Relaxed point defects in Bi2ZrO5 (Pnma)

Each is one defect in a periodic cell, named by the atoms that it adds and removes. Nearby atoms may have rearranged, and its site needn't be the most stable one. Unless it was free, the lattice is the bulk crystal's, which may come from another functional.

Bi in place of one O atom (Bi33O79Zr16, charge +4, atomic moments summing to 0.9 μB), loosely relaxed in r2SCAN:
128
Lattice="0 0 -12.5603 9.943 6.8454 -6.2801 9.943 -6.8454 -6.2801" pbc="T T T"
Bi 16.643 -0.108 -22.014
O 14.863 1.718 -21.486
O 19.22 -0.146 -21.008
O 16.98 1.772 -19.858
O 14.102 3.671 -19.864
O 14.024 -3.121 -19.84
O 14.075 -0.107 -19.761
O 16.747 -1.586 -19.688
Zr 14.911 1.794 -19.259
Bi 11.787 -3.116 -19.024
Bi 11.7 0.178 -18.746
Bi 18.031 0.283 -18.634
Bi 11.673 3.501 -18.598
Zr 14.943 -1.627 -18.463
O 10.004 -1.621 -18.356
O 13.042 1.864 -17.976
O 12.858 -1.646 -17.823
O 15.798 0.26 -17.828
O 10.192 5.659 -17.848
Bi 10.969 -5.814 -17.433
O 7.893 -1.693 -16.731
O 7.864 5.116 -16.702
O 10.655 -3.6 -16.638
O 10.796 0.234 -16.643
O 10.756 3.218 -16.629
O 8.094 -5.155 -16.471
O 8.087 1.614 -16.526
O 14.968 -1.71 -16.246
Zr 9.97 -1.685 -16.096
Bi 6.685 3.286 -15.857
Zr 9.869 5.058 -15.882
Bi 6.655 -3.502 -15.84
Bi 16.523 -0.202 -15.662
Bi 13.118 -3.487 -15.61
Bi 13.127 -0.07 -15.578
Bi 6.91 -0.121 -15.495
Bi 13.205 3.348 -15.539
Zr 9.921 1.67 -15.281
O 14.857 1.704 -15.18
O 4.903 1.827 -15.22
Zr 9.724 -4.948 -15.011
O 11.796 5.239 -14.886
O 11.846 -5.138 -14.75
O 11.744 -1.676 -14.824
O 19.18 -0.292 -14.661
O 9.057 -0.182 -14.721
O 9.046 3.567 -14.722
O 9.026 -3.044 -14.645
O 11.994 1.691 -14.622
O 14.108 -0.27 -13.56
O 6.999 1.684 -13.578
O 16.98 1.659 -13.586
O 14.018 -3.267 -13.501
O 16.727 -1.79 -13.493
Bi 2.106 -0.288 -13.489
O 4.254 -0.163 -13.55
O 14.065 3.547 -13.494
O 6.811 -1.547 -13.398
O 9.892 1.72 -13.03
O 9.791 -4.99 -12.917
Zr 14.896 1.633 -12.907
Zr 4.932 1.773 -12.911
Bi 18.11 -0.135 -12.651
Bi 8.159 3.667 -12.684
Bi 8.181 -3.113 -12.597
Bi 11.619 -0.17 -12.451
Bi 11.619 -3.556 -12.407
Bi 11.616 3.173 -12.387
Bi 8.16 0.296 -12.345
Zr 14.911 -1.76 -12.189
Zr 5.04 -1.655 -12.131
O 10.005 4.99 -12.12
O 10.015 -1.782 -11.967
O 13.078 1.553 -11.651
O 3.177 1.981 -11.684
O 5.835 3.273 -11.662
O 5.803 -3.585 -11.58
O 3.01 -1.704 -11.619
O 15.765 0.13 -11.577
O 12.858 -1.755 -11.497
O 5.804 0.25 -11.511
O 7.864 5.131 -10.468
O 10.792 -3.676 -10.356
O 7.889 -1.746 -10.398
O 10.715 3.134 -10.387
O 8.053 -5.247 -10.307
O 10.787 0.13 -10.345
O 8.083 1.577 -10.288
O 14.961 -1.79 -9.937
O 5.023 -1.708 -9.865
Zr 9.915 5.08 -9.863
Zr 9.962 -1.779 -9.748
Bi 6.651 3.253 -9.59
Bi 6.682 -3.645 -9.515
Bi 13.262 -3.291 -9.383
Bi 3.486 -0.124 -9.363
Bi 13.198 0.13 -9.353
Bi 6.79 -0.191 -9.288
Bi 13.264 3.514 -9.345
Zr 9.961 -5.234 -9.127
Zr 9.944 1.663 -9.005
O 4.861 1.756 -8.934
O 11.743 4.995 -8.693
O 11.782 -1.741 -8.47
O 9.038 3.541 -8.486
O 11.955 -5.209 -8.441
O 9.119 -3.349 -8.433
O 9.061 -0.274 -8.412
O 11.981 1.676 -8.347
O 4.238 -0.251 -7.371
O 7.003 1.702 -7.305
O 6.823 -1.682 -7.12
O 9.841 1.636 -6.786
Zr 4.933 1.706 -6.719
O 9.829 -5.18 -6.606
Bi 8.161 3.311 -6.451
Bi 8.234 -3.499 -6.376
Bi 1.528 -0.249 -6.397
Bi 8.318 -0.095 -6.254
Zr 5.002 -1.796 -5.969
O 3.129 1.635 -5.448
O 5.856 3.186 -5.362
O 5.845 -3.695 -5.338
O 2.917 -1.612 -5.344
O 5.464 0.22 -5.191
O 0.663 0.144 -4.26
Bi 3.706 0.23 -3.754
O 4.982 -1.828 -3.717

Bi in place of one Zr atom (Bi33O80Zr15, charge +1), relaxed in r2SCAN:
128
Lattice="0 0 -12.5603 9.943 6.8454 -6.2801 9.943 -6.8454 -6.2801" pbc="T T T"
Bi 16.647 0.002 -22.08
O 14.84 1.711 -21.443
O 19.042 -0.207 -21.022
O 16.971 1.712 -19.886
O 14.062 -3.216 -19.797
O 14.059 -0.207 -19.796
O 14.056 3.626 -19.79
O 16.762 -1.717 -19.702
Zr 14.896 1.71 -19.228
Bi 18.146 0.005 -18.948
Bi 11.664 -3.428 -18.757
Bi 11.682 0.001 -18.732
Bi 11.682 3.41 -18.723
Zr 14.933 -1.71 -18.454
O 10.003 -1.703 -18.318
O 10.003 5.115 -18.318
O 13.073 1.703 -17.97
O 15.774 0.209 -17.889
O 12.852 -1.713 -17.802
O 10.795 -3.622 -16.67
O 7.886 -1.706 -16.734
O 10.783 0.206 -16.657
O 10.789 3.216 -16.651
O 7.886 5.124 -16.733
O 8.101 -5.137 -16.566
O 8.075 1.706 -16.527
O 14.986 -1.702 -16.242
Zr 9.962 -1.712 -16.089
Zr 9.962 5.134 -16.088
Bi 6.705 -3.438 -15.806
Bi 6.72 -0.004 -15.753
Bi 16.639 0.004 -15.812
Bi 6.722 3.413 -15.76
Bi 13.155 -3.417 -15.636
Bi 13.188 -0.003 -15.594
Bi 13.186 3.428 -15.586
Zr 9.917 -5.136 -15.32
Zr 9.923 1.709 -15.303
O 4.906 1.711 -15.157
O 14.839 1.712 -15.174
O 11.79 -1.722 -14.841
O 11.788 5.147 -14.837
O 11.996 -5.133 -14.681
O 9.096 -3.219 -14.746
O 9.086 -0.208 -14.732
O 19.047 -0.203 -14.743
O 11.999 1.711 -14.656
O 9.081 3.627 -14.737
O 7.03 1.712 -13.592
O 16.971 1.712 -13.61
O 14.065 -3.2 -13.545
O 4.122 -0.21 -13.522
O 14.074 -0.21 -13.52
O 14.07 3.63 -13.515
O 6.821 -1.695 -13.421
O 16.766 -1.697 -13.398
O 9.871 -5.134 -13.097
O 9.87 1.713 -13.085
Zr 14.897 1.71 -12.952
Zr 4.946 1.71 -12.945
Bi 8.204 -3.418 -12.674
Bi 18.163 0.018 -12.669
Bi 8.219 3.427 -12.653
Bi 8.221 0.004 -12.646
Bi 11.632 -3.39 -12.469
Bi 1.72 -0.005 -12.483
Bi 11.668 0.015 -12.446
Bi 11.67 3.407 -12.44
Zr 4.99 -1.709 -12.173
Zr 14.937 -1.662 -12.157
O 10.023 -1.72 -12.03
O 10.025 5.139 -12.029
O 3.108 1.703 -11.717
O 13.069 1.706 -11.701
O 5.833 -3.627 -11.612
O 5.818 0.208 -11.595
O 15.768 0.227 -11.597
O 5.821 3.217 -11.599
O 2.91 -1.708 -11.52
O 12.862 -1.709 -11.532
O 7.891 -1.71 -10.462
O 7.891 5.13 -10.461
O 10.806 -3.63 -10.388
O 0.847 0.199 -10.396
O 10.78 0.209 -10.381
O 10.785 3.218 -10.374
O 8.097 -5.136 -10.288
O 8.087 1.71 -10.262
O 5.042 -1.717 -9.961
O 14.999 -1.688 -9.952
Zr 9.97 -1.714 -9.799
Zr 9.97 5.141 -9.8
Bi 6.697 -3.437 -9.538
Bi 6.696 -0.013 -9.523
Bi 6.695 3.427 -9.53
Bi 3.214 -0.004 -9.36
Bi 13.203 -3.413 -9.317
Bi 13.19 0.002 -9.309
Bi 13.19 3.428 -9.301
Zr 9.928 -5.133 -9.046
Zr 9.914 1.712 -9.029
O 4.876 1.707 -8.934
O 11.795 -1.713 -8.563
O 11.795 5.144 -8.563
O 9.1 -3.218 -8.468
O 9.09 3.639 -8.454
O 12.007 -5.132 -8.394
O 9.094 -0.215 -8.448
O 11.994 1.711 -8.373
O 4.124 -0.223 -7.268
O 7.023 1.712 -7.325
O 6.823 -1.708 -7.118
O 9.879 -5.13 -6.824
O 9.848 1.718 -6.819
Bi 4.952 1.711 -6.639
Bi 8.22 -3.424 -6.396
Bi 8.253 -0.029 -6.372
Bi 8.254 3.468 -6.381
Bi 1.687 -0.033 -6.196
Zr 4.994 -1.757 -5.876
O 3.142 1.707 -5.397
O 5.827 -3.646 -5.321
O 2.919 -1.713 -5.251
O 5.774 0.195 -5.284
O 5.772 3.228 -5.287
O 0.859 0.212 -4.113
O 5.054 -1.733 -3.672
Bi 3.259 -0.003 -3.044

Bi in place of one Zr atom (Bi33O80Zr15, charge -1), loosely relaxed in r2SCAN:
128
Lattice="0 0 -12.5603 9.943 6.8454 -6.2801 9.943 -6.8454 -6.2801" pbc="T T T"
Bi 16.641 0.012 -22.07
O 14.843 1.71 -21.441
O 19.063 -0.204 -20.996
O 16.972 1.711 -19.866
O 14.074 -3.219 -19.812
O 14.07 -0.206 -19.799
O 14.067 3.625 -19.795
O 16.771 -1.686 -19.698
Zr 14.893 1.71 -19.223
Bi 18.162 0.001 -18.929
Bi 11.675 -3.427 -18.736
Bi 11.656 0.003 -18.747
Bi 11.655 3.409 -18.742
Zr 14.932 -1.706 -18.459
O 10.023 -1.732 -18.304
O 10.025 5.146 -18.304
O 13.058 1.704 -17.989
O 15.759 0.208 -17.877
O 12.863 -1.717 -17.808
O 10.796 -3.638 -16.655
O 7.899 -1.74 -16.714
O 10.772 0.213 -16.676
O 10.779 3.209 -16.671
O 7.9 5.162 -16.713
O 8.109 -5.138 -16.538
O 8.064 1.708 -16.531
O 14.985 -1.715 -16.246
Zr 9.97 -1.716 -16.087
Zr 9.971 5.138 -16.087
Bi 6.701 -3.441 -15.793
Bi 6.708 -0.028 -15.77
Bi 16.639 -0.011 -15.792
Bi 6.71 3.445 -15.777
Bi 13.196 -3.398 -15.6
Bi 13.179 0.002 -15.604
Bi 13.176 3.422 -15.596
Zr 9.937 -5.136 -15.3
Zr 9.907 1.71 -15.319
O 4.9 1.711 -15.195
O 14.85 1.711 -15.183
O 11.774 -1.676 -14.866
O 11.771 5.098 -14.86
O 9.117 -3.222 -14.722
O 9.093 -0.208 -14.741
O 19.032 -0.207 -14.727
O 11.988 1.712 -14.678
O 9.088 3.628 -14.747
O 12.027 -5.132 -14.633
O 14.006 -3.033 -13.564
O 7.027 1.713 -13.603
O 16.971 1.712 -13.601
O 4.134 -0.208 -13.535
O 14.056 -0.169 -13.523
O 14.052 3.59 -13.517
O 6.83 -1.726 -13.415
O 16.774 -1.669 -13.43
O 9.882 -5.134 -13.075
O 9.861 1.714 -13.098
Zr 4.952 1.71 -12.962
Zr 14.898 1.711 -12.956
Bi 8.221 -3.416 -12.654
Bi 8.219 0.004 -12.658
Bi 18.165 0.009 -12.659
Bi 8.218 3.426 -12.666
Bi 1.73 -0.003 -12.459
Bi 11.654 -3.422 -12.446
Bi 11.664 0.007 -12.446
Bi 11.667 3.416 -12.442
Zr 4.99 -1.713 -12.178
Zr 14.925 -1.672 -12.176
O 10.005 -1.694 -12.03
O 10.007 5.113 -12.028
O 3.125 1.705 -11.738
O 13.064 1.705 -11.693
O 5.818 -3.628 -11.599
O 5.839 0.198 -11.624
O 15.763 0.224 -11.592
O 5.84 3.228 -11.628
O 2.919 -1.707 -11.527
O 12.845 -1.685 -11.49
O 7.888 -1.719 -10.462
O 7.889 5.136 -10.461
O 10.759 -3.61 -10.373
O 0.845 0.215 -10.381
O 10.777 0.218 -10.382
O 10.782 3.208 -10.378
O 8.084 -5.135 -10.266
O 8.094 1.712 -10.306
O 5.042 -1.699 -9.965
O 14.963 -1.663 -9.917
Zr 9.957 -1.702 -9.805
Zr 9.958 5.126 -9.805
Bi 6.695 -3.425 -9.518
Bi 6.683 0.023 -9.539
Bi 6.68 3.389 -9.546
Bi 13.179 -3.416 -9.323
Bi 3.255 -0.021 -9.321
Bi 13.19 -0.008 -9.318
Bi 13.189 3.437 -9.313
O 4.921 1.706 -9.118
Zr 9.91 -5.135 -9.033
Zr 9.914 1.712 -9.012
O 11.789 -1.71 -8.559
O 11.79 5.14 -8.561
O 9.085 -3.216 -8.453
O 9.115 -0.214 -8.454
O 9.113 3.637 -8.457
O 11.992 -5.132 -8.396
O 11.983 1.712 -8.37
O 7.19 1.711 -7.419
O 4.073 -0.392 -7.289
O 6.831 -1.739 -7.15
O 9.876 -5.13 -6.818
O 9.908 1.712 -6.781
Bi 4.946 1.711 -6.632
Bi 8.221 -3.416 -6.385
Bi 8.215 -0.007 -6.386
Bi 8.215 3.444 -6.393
Bi 1.708 -0.002 -6.17
Zr 4.983 -1.746 -5.894
O 5.823 -3.641 -5.314
O 5.924 0.07 -5.281
O 2.944 1.707 -5.272
O 5.925 3.357 -5.287
O 2.904 -1.737 -5.209
O 0.809 0.191 -4.099
O 5.02 -1.758 -3.634
Bi 3.237 0.001 -3.049
